Relaxed structures: amorphous Si86Ca14 oxynitride with 31% N

A learned potential made each cell by melting and quenching, and DFT then relaxed it at 0 K.

A cell of the glass, with its volume free (Ca6N20O44Si34), relaxed in r2SCAN+rVV10:
104
Lattice="11.1432 0 0 0 11.1432 0 0 0 11.1432" pbc="T T T"
O 0.284 3.603 0.106
O 4.201 7.754 0.223
Si 1.943 10.711 0.171
O 3.238 2.816 0.251
Ca 7.966 8.852 0.266
Si 4.614 9.354 0.3
Si 10.157 10.936 0.418
O 4.404 5.214 0.733
N 0.563 0.123 0.92
N 9.772 5.537 1.003
O 6.021 9.545 1.021
N 3.325 10.18 1.098
Si 8.077 5.842 1.193
Si 4.075 3.737 1.275
O 7.781 2.03 1.392
O 5.424 2.912 1.43
O 8.989 10.404 1.375
Ca 1.077 2.316 1.649
O 7.343 4.619 1.929
O 7.824 7.173 2.134
Si 6.825 3.094 2.199
Si 10.584 5.487 2.474
O 3.181 3.649 2.663
Si 3.575 10.321 2.784
N 0.928 5.035 2.854
Ca 7.519 10.789 2.984
O 2.361 0.296 3.074
O 4.956 10.934 3.328
O 3.48 6.037 3.513
Si 2.396 4.806 3.557
Si 8.45 7.173 3.645
N 9.598 5.963 3.711
N 3.056 8.923 3.721
O 6.578 2.887 3.756
O 8.736 8.736 3.918
N 10.017 11.08 3.921
O 9.36 2.683 4.13
N 0.264 8.456 4.247
Si 3.63 7.449 4.318
Si 1.896 0.672 4.537
Si 10.124 9.527 4.467
Si 10.155 1.412 4.607
N 0.701 1.91 4.625
Ca 5.306 1.38 4.819
O 7.435 6.592 4.781
O 5.133 7.64 4.827
Ca 8.086 4.201 4.944
Si 1.726 8.915 4.85
O 3.077 1.776 5.133
O 7.223 0.337 5.192
Ca 0.037 6.388 5.234
N 2.13 4.402 5.315
N 2.453 7.277 5.615
N 1.711 10.519 5.63
Si 1.799 2.707 5.715
Si 6.327 7.195 5.798
O 9.942 9.452 6.121
O 9.544 1.019 6.381
Si 2.498 5.752 6.458
Si 7.805 0.71 6.611
O 5.93 5.864 6.629
O 6.883 8.438 6.617
O 8.829 3.992 7.015
O 1.524 1.767 7.092
Si 1.615 0.081 7.241
O 6.769 1.811 7.248
O 9.929 6.42 7.159
Si 9.859 10.628 7.194
N 3.66 5.135 7.53
N 1.287 5.627 7.718
O 5.656 10.418 7.758
N 8.235 10.629 7.751
Si 6.993 9.423 7.943
O 3.011 10.751 7.892
Si 9.043 5.201 7.983
Si 5.266 5.266 7.998
N 0.205 10.625 8.086
Si 11.08 6.422 8.369
O 5.803 3.814 8.468
O 7.667 5.875 8.474
Si 6.087 2.251 8.69
Si 4.416 10.916 8.693
Si 2.471 4.898 8.757
O 0.191 7.934 8.808
N 4.575 1.487 9.042
O 2.452 3.319 9.079
N 10.199 5.322 9.316
N 7.159 8.486 9.293
N 5.307 6.262 9.396
Si 0.276 9.443 9.385
Si 6.91 6.873 9.5
O 7.076 1.877 9.909
Si 3.185 2.12 9.903
O 4.489 9.926 9.931
O 2.721 5.836 10.055
O 2.36 0.795 10.241
O 1.64 9.504 10.229
O 10.146 9.71 10.364
O 8.77 3.632 10.659
Si 4.165 6.318 10.679
O 9.49 1.087 10.755
Si 10.192 4.46 10.797
Si 8.291 2.116 10.958
O 7.48 6.446 10.98

A cell of the glass, with its volume free (Ca5N18O42Si32), relaxed in r2SCAN+rVV10:
97
Lattice="10.7306 0 0 0 10.7306 0 0 0 10.7306" pbc="T T T"
O 7.234 2.276 0.243
Si 0.053 10.566 0.542
N 9.319 0.507 0.561
O 3.677 7.279 0.585
O 5.275 9.328 0.581
O 1.402 3.393 0.69
Si 2.817 5.94 0.654
O 3.757 4.498 0.86
O 3.342 0.905 1.118
O 8.973 7.043 1.099
Si 4.61 8.206 1.52
O 9.909 4.562 1.735
N 1.538 5.977 1.774
Si 0.789 4.325 1.897
O 0.885 10.36 1.871
Si 9.165 5.933 2.24
O 3.702 9.171 2.435
Si 3.802 0.069 2.463
O 5.442 7.224 2.462
O 5.367 0.486 2.633
N 7.591 5.527 2.787
O 6.804 2.648 3.177
O 1.086 3.657 3.295
Si 1.148 6.844 3.275
O 10.222 6.491 3.411
Si 1.215 10.148 3.412
Si 6.268 6.377 3.544
O 1.269 8.486 3.49
O 2.647 0.286 3.624
Si 6.425 1.148 3.685
Si 7.162 4.127 3.766
O 7.802 0.292 3.998
O 5.634 4.889 4.006
N 0.089 0.276 4.377
N 1.957 5.97 4.48
Ca 2.743 3.596 4.679
Si 9.177 10.667 4.847
O 5.409 1.232 4.96
N 8.276 4.147 4.992
N 6.456 7.367 4.955
Ca 10.501 4.619 5.155
O 9.272 9.068 5.19
O 0.859 2.776 5.732
Si 0.366 1.262 5.803
Si 2.206 6.613 5.968
Si 5.145 8.019 5.982
N 4.453 9.514 6.037
O 1.006 7.834 6.149
Si 5.206 0.275 6.273
N 9.308 0.972 6.251
N 3.985 6.735 6.339
Si 7.358 6.737 6.311
O 8.989 6.936 6.436
Si 10.068 8.29 6.399
Si 7.674 3.942 6.529
O 6.99 2.486 6.649
O 6.738 0.004 6.822
N 6.579 5.255 6.793
O 1.276 0.538 6.923
Si 7.837 1.181 7.15
O 4.033 3.936 7.095
O 1.717 5.553 7.132
Si 4.865 5.374 7.183
O 4.28 1.246 7.272
O 6.404 7.736 7.344
Ca 2.408 9.482 7.464
O 8.928 3.975 7.574
N 10.247 9.203 7.774
Si 4.274 2.629 8.176
Ca 10.401 0.665 8.486
Si 1.314 5.829 8.697
O 4.928 5.96 8.715
N 8.006 1.281 8.833
O 10.718 5.025 8.946
O 1.167 7.431 8.92
Si 5.791 7.351 8.949
O 4.734 8.604 8.866
N 5.622 3.052 9.026
Si 10.497 8.309 9.149
Si 9.323 4.259 9.163
O 9.229 7.373 9.317
N 3.033 2.428 9.472
O 5.66 0.406 9.635
Si 6.505 1.778 9.561
O 3.236 10.353 9.62
O 9.781 2.827 9.849
N 2.436 5.311 9.817
Si 4.789 9.852 9.881
N 8.211 5.019 10.081
O 1.087 0.776 10.325
N 6.669 7.214 10.292
Si 2.676 0.978 10.361
Si 8.242 6.663 10.381
Si 8.713 1.733 10.452
Si 2.672 3.758 10.473
O 0.135 9.165 10.453
Ca 6.075 4.644 10.68

A cell of the glass, with its volume free (Ca5N20O43Si34), relaxed in r2SCAN+rVV10:
102
Lattice="10.8394 0 0 0 10.8394 0 0 0 10.8394" pbc="T T T"
O 0.877 0.013 0.021
Si 2.736 6.09 0.084
O 8.88 3.338 0.182
O 9.41 7.93 0.219
N 1.973 4.528 0.256
Si 0.406 5.387 0.348
N 1.159 6.953 0.261
O 5.429 10.582 0.6
O 7.125 7.579 0.657
Si 4.537 1.251 0.786
O 3.961 2.917 0.919
Si 8.303 0.312 1.111
N 9.74 1.032 1.19
N 2.771 9.318 1.198
Si 0.468 0.783 1.437
O 1.314 2.229 1.403
Si 2.445 3.387 1.423
Si 8.87 4.024 1.609
Si 1.876 7.81 1.58
Si 8.467 8.154 1.552
O 7.231 4.527 1.718
N 10.183 5.252 1.711
N 3.266 6.708 1.68
Ca 5.206 8.542 1.718
O 7.197 1.222 1.922
O 8.174 9.688 1.863
N 4.05 0.859 2.459
Si 2.84 10.487 2.569
N 1.132 10.769 2.707
N 2.481 4.25 2.922
O 5.039 5.23 2.875
O 8.939 7.331 2.862
N 0.761 7.792 2.942
Si 3.488 5.648 2.995
N 8.846 3.119 3.082
Si 6.364 4.392 3.139
Si 10.325 6.438 3.061
Si 7.536 1.964 3.306
N 5.995 2.742 3.643
Si 1.066 9.381 3.734
O 5.902 8.662 3.781
Si 4.572 1.678 3.916
N 2.789 9.586 4.035
O 0.498 2.824 4.232
O 7.306 5.151 4.233
Si 2.016 3.436 4.379
Si 9.881 3.603 4.359
O 3.276 6.425 4.405
O 7.904 0.883 4.475
N 10.325 5.372 4.475
O 3.269 2.421 4.591
O 0.101 9.772 4.912
O 4.781 0.444 4.973
Si 5.729 8.31 5.311
Si 3.638 10.168 5.421
O 5.728 6.687 5.515
N 9.035 3.015 5.74
N 1.88 4.503 5.684
Si 6.936 5.696 5.716
Si 8.442 1.386 5.909
Si 2.768 5.955 5.867
Si 0.42 5.409 5.963
O 4.336 8.838 6.014
O 1.348 6.793 6.293
O 9.414 8.555 6.373
Si 10.306 9.862 6.36
O 6.773 8.808 6.497
O 2.672 10.837 6.52
O 9.46 0.366 6.576
O 6.636 4.349 6.581
O 8.143 6.36 6.571
Si 7.896 3.412 6.966
O 3.815 5.88 7.032
O 7.383 1.85 7.091
O 10.467 4.864 7.234
Si 8.689 7.637 7.44
O 0.516 9.847 7.565
Si 1.892 10.761 7.963
Si 6.277 8.783 8.11
O 9.912 6.916 8.322
O 5.562 7.302 8.34
O 8.562 3.867 8.378
O 1.557 1.435 8.461
Si 4.497 6.082 8.524
Si 9.558 5.265 8.636
Ca 1.357 7.726 8.636
N 7.847 8.33 8.74
N 5.705 10.202 8.677
O 5.021 4.618 9.02
N 2.525 9.649 9.056
Ca 3.411 2.762 9.224
N 3.289 6.623 9.514
O 8.23 5.821 9.717
Ca 10.184 1.845 9.793
O 10.655 4.862 9.774
Si 6.169 0.172 9.993
Si 8.14 7.4 10.117
Ca 6.803 3.923 10.2
O 5.583 1.777 10.277
O 7.788 0.265 10.381
Si 2.394 10.262 10.558
O 3.241 0.827 10.705

A cell of the glass, with its volume free (Ca6N20O44Si34), relaxed in r2SCAN+rVV10:
104
Lattice="11.1858 0 0 0 11.1858 0 0 0 11.1858" pbc="T T T"
O 3.52 0.106 0.226
Si 9.529 4.869 0.213
O 8.075 5.607 0.199
Si 2.915 1.609 0.337
O 9.289 3.275 0.252
Si 4.397 9.938 0.279
Si 1.92 7.764 0.624
N 4.245 2.615 0.652
O 5.848 6.702 0.677
Si 10.299 8.973 0.675
Ca 7.478 10.959 1.048
Si 6.776 5.513 1.228
N 6.228 3.897 1.281
O 8.965 9.379 1.411
O 10.341 5.393 1.499
O 2.705 6.645 1.509
N 0.596 8.45 1.454
O 1.831 1.682 1.607
O 5.171 10.063 1.845
Si 4.73 3.474 2.07
O 1.816 4.107 2.48
O 4.12 4.932 2.474
Si 1.3 2.622 2.841
Si 2.54 5.56 2.844
O 7.199 5.896 2.767
Si 10.511 5.881 3.023
Si 0.527 7.914 3.044
O 7.822 0.438 3.063
O 10.837 2.667 3.051
N 0.954 6.278 3.309
O 10.092 7.515 3.318
O 4.532 2.49 3.373
Si 4.969 10.119 3.455
O 3.962 8.786 3.739
N 3.632 11.154 3.938
N 9.482 4.908 3.961
N 1.234 9.024 4.084
Si 7.885 5.495 4.215
Ca 5.371 6.887 4.164
Si 10.027 3.336 4.305
Si 2.746 9.749 4.33
Si 3.578 1.641 4.39
N 1.956 2.176 4.382
O 3.245 6.094 4.36
Si 7.456 0.251 4.59
N 6.301 10.01 4.556
O 6.902 4.305 4.819
Ca 8.845 8.748 4.87
O 7.688 6.848 5.011
O 6.503 1.538 5.086
O 8.794 2.608 5.068
O 11.058 3.337 5.538
Si 7.241 2.893 5.558
Si 1.022 8.552 5.748
N 8.628 11.085 5.785
Si 1.453 2.982 5.887
O 2.1 4.445 5.904
Si 2.66 5.916 5.891
O 3.977 1.849 5.958
O 2.402 9.63 6.013
O 1.557 7.089 6.141
N 5.127 7.958 6.19
Si 5.878 9.424 6.2
N 10.754 8.987 6.313
N 4.812 10.569 6.884
Ca 10.152 1.839 7.093
O 3.714 5.989 7.116
O 7.265 9.293 7.118
O 7.111 3.026 7.162
Si 4.257 0.955 7.291
Si 8.233 10.61 7.35
N 1.302 2.285 7.354
Si 3.327 9.942 7.445
Si 4.558 7.32 7.618
Si 10.692 8.947 7.966
N 2.868 0.248 8.109
O 7.426 0.576 8.163
N 3.323 8.461 8.238
O 5.123 1.823 8.309
Si 6.732 2.03 8.432
O 10.457 7.384 8.431
N 9.501 10.122 8.497
Si 1.652 1.355 8.664
O 0.966 9.328 8.71
O 9.183 2.681 8.806
O 5.439 7.018 8.915
O 0.146 0.772 9.06
Si 2.194 8.512 9.487
Si 10.194 11.077 9.786
O 5.114 4.323 9.887
Si 10.881 6.837 9.891
O 2.178 1.949 10.11
N 6.931 2.36 10.135
O 10.419 5.304 10.108
N 1.37 7.161 10.245
Ca 6.976 7.848 10.225
Si 8.66 2.352 10.25
O 9.087 0.775 10.627
Ca 4.137 6.056 10.553
O 5.766 9.753 10.659
Si 5.64 3.258 10.916
O 9.902 7.719 10.868
O 10.887 10.157 10.907
N 3.088 8.78 11.032

A cell of the glass, with its volume free (Ca5N18O42Si32), relaxed in r2SCAN+rVV10:
97
Lattice="10.7474 0 0 0 10.7474 0 0 0 10.7474" pbc="T T T"
N 2.552 0.207 0.041
N 5.949 6.494 0.032
Si 10.374 5.493 0.053
O 0.08 9.958 0.194
Si 7.508 6.168 0.663
Si 4.537 5.723 0.828
O 8.969 0.956 0.984
Si 6.313 3.508 1.015
N 4.674 3.996 1.196
Si 10.339 0.185 1.339
Si 0.466 3.233 1.375
O 7.157 4.792 1.442
O 0.787 1.469 1.487
Si 2.381 0.675 1.683
N 10.658 6.096 1.68
O 8.161 7.259 1.714
O 6.915 2.345 2.002
O 3.404 1.848 2.072
Si 8.49 2.02 2.122
O 9.72 3.123 2.173
N 1.823 4.052 2.187
Si 3.466 3.461 2.343
O 4.311 6.272 2.386
Si 9.352 6.641 2.663
O 2.286 10.294 2.749
Si 1.131 5.57 2.837
O 10.199 10.208 2.766
O 2.042 6.945 3.02
O 8.612 5.282 3.249
O 8.626 1.388 3.615
Si 3.545 6.926 3.783
N 7.666 9.629 3.843
Ca 5.29 10.243 3.826
O 4.051 3.66 3.861
Si 9.045 10.554 3.934
O 4.158 8.408 3.996
N 9.565 7.541 4.198
O 6.633 4.183 4.322
N 0.385 5.229 4.276
Ca 1.423 8.976 4.307
O 6.861 6.949 4.393
O 0.586 2.132 4.537
Ca 9.67 3.476 4.491
Si 7.559 5.49 4.455
Si 7.942 8.214 4.672
Si 5.244 3.594 4.945
Si 10.284 6.262 5.247
O 5.512 2.046 5.339
N 3.2 6.435 5.383
N 10.045 10.551 5.38
Si 0.304 1.205 5.748
N 8.723 5.4 5.732
O 5.29 10.385 6.108
O 7.649 0.762 6.194
O 5.047 4.535 6.231
O 2.523 9.537 6.241
O 7.69 8.45 6.259
Si 6.062 0.972 6.477
Ca 4.436 8.271 6.455
N 0.556 6.642 6.615
Si 9.046 0.242 6.76
O 1.562 1.143 6.766
Si 2.265 6.079 6.754
O 9.92 1.667 6.986
Si 8.488 5.437 7.415
Si 2.256 10.564 7.404
Si 5.568 4.93 7.704
O 7.169 4.629 7.812
N 2.248 4.676 7.766
O 6.141 1.702 7.928
Si 8.096 8.488 7.87
O 9.032 9.886 7.922
O 9.888 4.762 7.978
O 5.39 6.514 8.005
N 8.95 7 7.977
O 2.682 7.241 7.953
Si 10.524 6.368 8.116
O 3.455 0.516 8.269
Ca 0.552 3.067 8.432
O 1.257 10 8.585
N 4.822 3.907 8.81
N 6.884 8.602 8.95
Si 3.174 4.325 9.127
Si 5.722 2.524 9.242
Si 5.758 7.526 9.376
O 2.614 2.758 9.64
O 0.384 6.399 9.608
Si 2.95 7.271 9.564
O 4.296 8.206 9.622
Si 3.347 1.254 9.714
O 4.855 1.524 10.191
Si 1.498 9.732 10.163
O 6.856 3.033 10.282
N 3.291 5.726 10.293
O 1.95 8.225 10.434
O 8.774 5.765 10.473
N 0.133 3.884 10.642

A cell of the glass, with its volume free (Ca5N20O43Si34), relaxed in r2SCAN+rVV10:
102
Lattice="11.0113 0 0 0 11.0113 0 0 0 11.0113" pbc="T T T"
O 1.514 0.985 0.241
O 6.432 2.943 0.19
O 10.604 3.321 0.21
Ca 0.224 5.789 0.205
Si 6.899 9.701 0.387
O 6.593 0.26 0.637
O 8.633 1.822 0.579
N 3 8.972 0.635
Si 7.096 1.722 1.011
Si 1.262 8.945 0.967
O 4.224 2.886 1.427
N 4.832 7.014 1.372
Si 1.123 0.779 1.746
N 1.566 7.369 1.826
Si 3.311 7.738 1.817
Si 10.486 3.177 1.852
N 6.966 8.842 1.896
O 7.481 6.129 1.988
N 0.923 10.122 2.147
Si 6.333 7.26 2.196
O 9.151 3.98 2.327
N 10.693 1.591 2.375
O 0.794 4.048 2.351
O 10.213 6.435 2.466
N 6.546 1.92 2.634
Si 8.832 5.541 2.68
O 2.265 1.341 2.795
Si 4.997 2.616 2.814
O 9.017 10.544 2.8
Si 7.814 9.538 3.225
Si 0.569 7.04 3.276
O 3.584 7.976 3.454
Si 9.905 0.694 3.604
Si 0.997 9.777 3.841
N 6.089 7.13 3.925
O 5.119 3.772 3.975
Si 1.042 4.224 3.968
O 6.775 10.542 4.029
Si 7.11 1.131 4.066
O 4.318 1.565 4.118
O 8.36 8.367 4.213
Si 2.729 0.925 4.277
N 1.239 5.862 4.331
N 0.368 8.335 4.278
O 2.564 10.293 4.343
N 8.469 5.602 4.379
N 8.727 1.477 4.548
O 2.309 3.433 4.564
Si 4.644 7.56 4.561
N 0.045 11.002 4.626
O 10.605 3.804 4.698
Si 7.599 7.03 4.848
Si 5.106 2.717 5.27
N 6.534 1.908 5.502
Si 9.471 4.727 5.488
N 2.123 1.394 5.817
Si 0.763 0.408 6.124
Si 8.175 2.053 6.085
Si 0.986 5.986 6.066
O 4.387 7.585 6.092
Si 2.389 3.066 6.302
O 10.323 5.884 6.282
O 7.382 7.221 6.386
N 4.171 3.044 6.573
N 8.598 3.659 6.554
Ca 10.366 8.442 6.613
N 1.685 4.61 6.737
O 1.314 7.294 6.9
O 1.152 10.11 6.943
O 10.763 1.243 7.074
Ca 2.819 8.792 7.206
O 8.3 1.091 7.409
Ca 5.897 6.648 7.854
O 6.269 3.96 7.995
Si 9.689 0.558 8.138
O 2.216 2.811 8.139
Si 4.68 3.541 8.138
Si 7.929 4.083 8.088
O 3.816 4.911 8.345
Si 2.152 4.491 8.38
O 8.2 5.616 8.407
N 9.823 9.961 8.454
O 3.321 9.902 9.101
Ca 1.806 0.737 9.154
O 8.489 3.227 9.325
O 10.178 1.365 9.495
O 4.496 2.676 9.549
O 9.324 7.568 9.464
O 1.419 5.147 9.579
O 4.157 7.402 9.747
Si 8.292 6.346 9.922
Si 9.667 9.098 9.87
N 6.681 6.739 10.159
Si 3.998 9.018 10.243
Si 9.467 2.509 10.376
O 5.57 9.355 10.538
Si 5.171 6.488 10.747
O 4.667 4.933 10.846
O 0.1 8.916 10.806
O 8.385 9.606 10.765
Si 4.9 3.368 10.986
O 9.102 5.52 10.995
